Relaxed surfaces of SmLi2Au3 (P4/mmm)

Miller indices refer to the conventional cell with roughly a = 3.5 Å, c = 9.3 Å. A slab's termination, or an adsorbate's site, needn't be the most stable one. Unless it was free, the lattice is the bulk crystal's, which may come from another functional.

A (111) slab (48 Au, 32 Li and 16 Sm atoms), relaxed in r2SCAN:
96
Lattice="9.6972 0 0 2.4243 9.7777 0 0 0 34.2489" pbc="T T F"
Au 9.851 3.935 8.185
Li 7.405 4.981 8.202
Li 2.508 5.11 8.174
Au 9.708 6.673 8.624
Au 4.834 6.781 8.626
Sm 2.355 8.634 8.74
Sm 7.335 8.587 8.731
Au 2.416 0.572 9.497
Au 7.236 0.629 9.581
Li 4.763 2.08 9.786
Li 9.609 2.029 9.856
Au 2.349 3.33 10.154
Au 7.158 3.349 10.273
Li 4.786 4.726 10.505
Li 9.629 4.695 10.611
Au 7.23 6.199 10.634
Au 2.434 6.207 10.655
Sm 4.852 8.007 11.247
Sm 9.701 7.967 11.267
Au 0.029 0.016 11.589
Au 4.891 0.014 11.562
Li 2.559 1.444 12.136
Li 7.392 1.413 12.224
Au 5.027 2.762 12.427
Au 9.86 2.73 12.498
Li 2.543 4.122 12.732
Li 7.379 4.12 12.816
Au 4.89 5.509 13.154
Au 9.751 5.483 13.188
Sm 7.267 7.349 13.592
Sm 2.414 7.358 13.599
Au 4.775 9.223 14.087
Au 9.627 9.205 14.119
Li 4.707 0.844 14.358
Li 9.56 0.821 14.452
Au 2.213 2.18 14.774
Au 7.058 2.169 14.816
Li 4.688 3.511 15.096
Li 9.537 3.482 15.177
Au 2.342 4.908 15.457
Au 7.181 4.913 15.469
Sm 4.823 6.79 15.955
Sm 9.678 6.766 15.968
Au 2.402 8.627 16.422
Au 7.254 8.641 16.377
Li 2.415 0.264 16.786
Li 7.262 0.254 16.787
Au 4.851 1.599 17.066
Au 9.695 1.567 17.183
Li 2.434 2.902 17.463
Li 7.283 2.912 17.462
Au 4.87 4.317 17.827
Au 9.716 4.303 17.872
Sm 2.45 6.154 18.294
Sm 7.293 6.177 18.281
Au 4.931 8.035 18.792
Au 9.79 8.03 18.78
Li 7.433 9.461 19.072
Li 2.585 9.432 19.153
Au 7.488 0.997 19.433
Au 2.636 0.986 19.475
Li 4.986 2.345 19.797
Li 9.839 2.322 19.891
Au 7.344 3.738 20.13
Au 2.498 3.72 20.162
Sm 4.859 5.586 20.65
Sm 9.703 5.594 20.657
Au 2.383 7.434 21.095
Au 7.219 7.461 21.061
Li 9.592 8.823 21.433
Li 4.73 8.821 21.517
Au 4.685 0.435 21.751
Au 9.519 0.404 21.822
Li 7.154 1.752 22.025
Li 2.29 1.722 22.113
Au 4.819 3.15 22.66
Au 9.655 3.152 22.687
Sm 2.421 4.936 23.002
Sm 7.269 4.977 22.982
Au 4.839 6.736 23.594
Au 9.74 6.744 23.615
Li 7.342 8.248 23.638
Li 2.487 8.218 23.744
Au 9.812 9.595 23.976
Au 4.924 9.614 24.095
Li 4.936 1.136 24.393
Li 9.783 1.086 24.463
Au 7.31 2.537 24.668
Au 2.433 2.593 24.752
Sm 4.918 4.31 25.509
Sm 9.636 4.356 25.518
Au 2.439 6.162 25.623
Au 7.262 6.27 25.625
Li 9.565 7.962 26.047
Li 4.765 7.833 26.075
Au 7.119 9.008 26.064
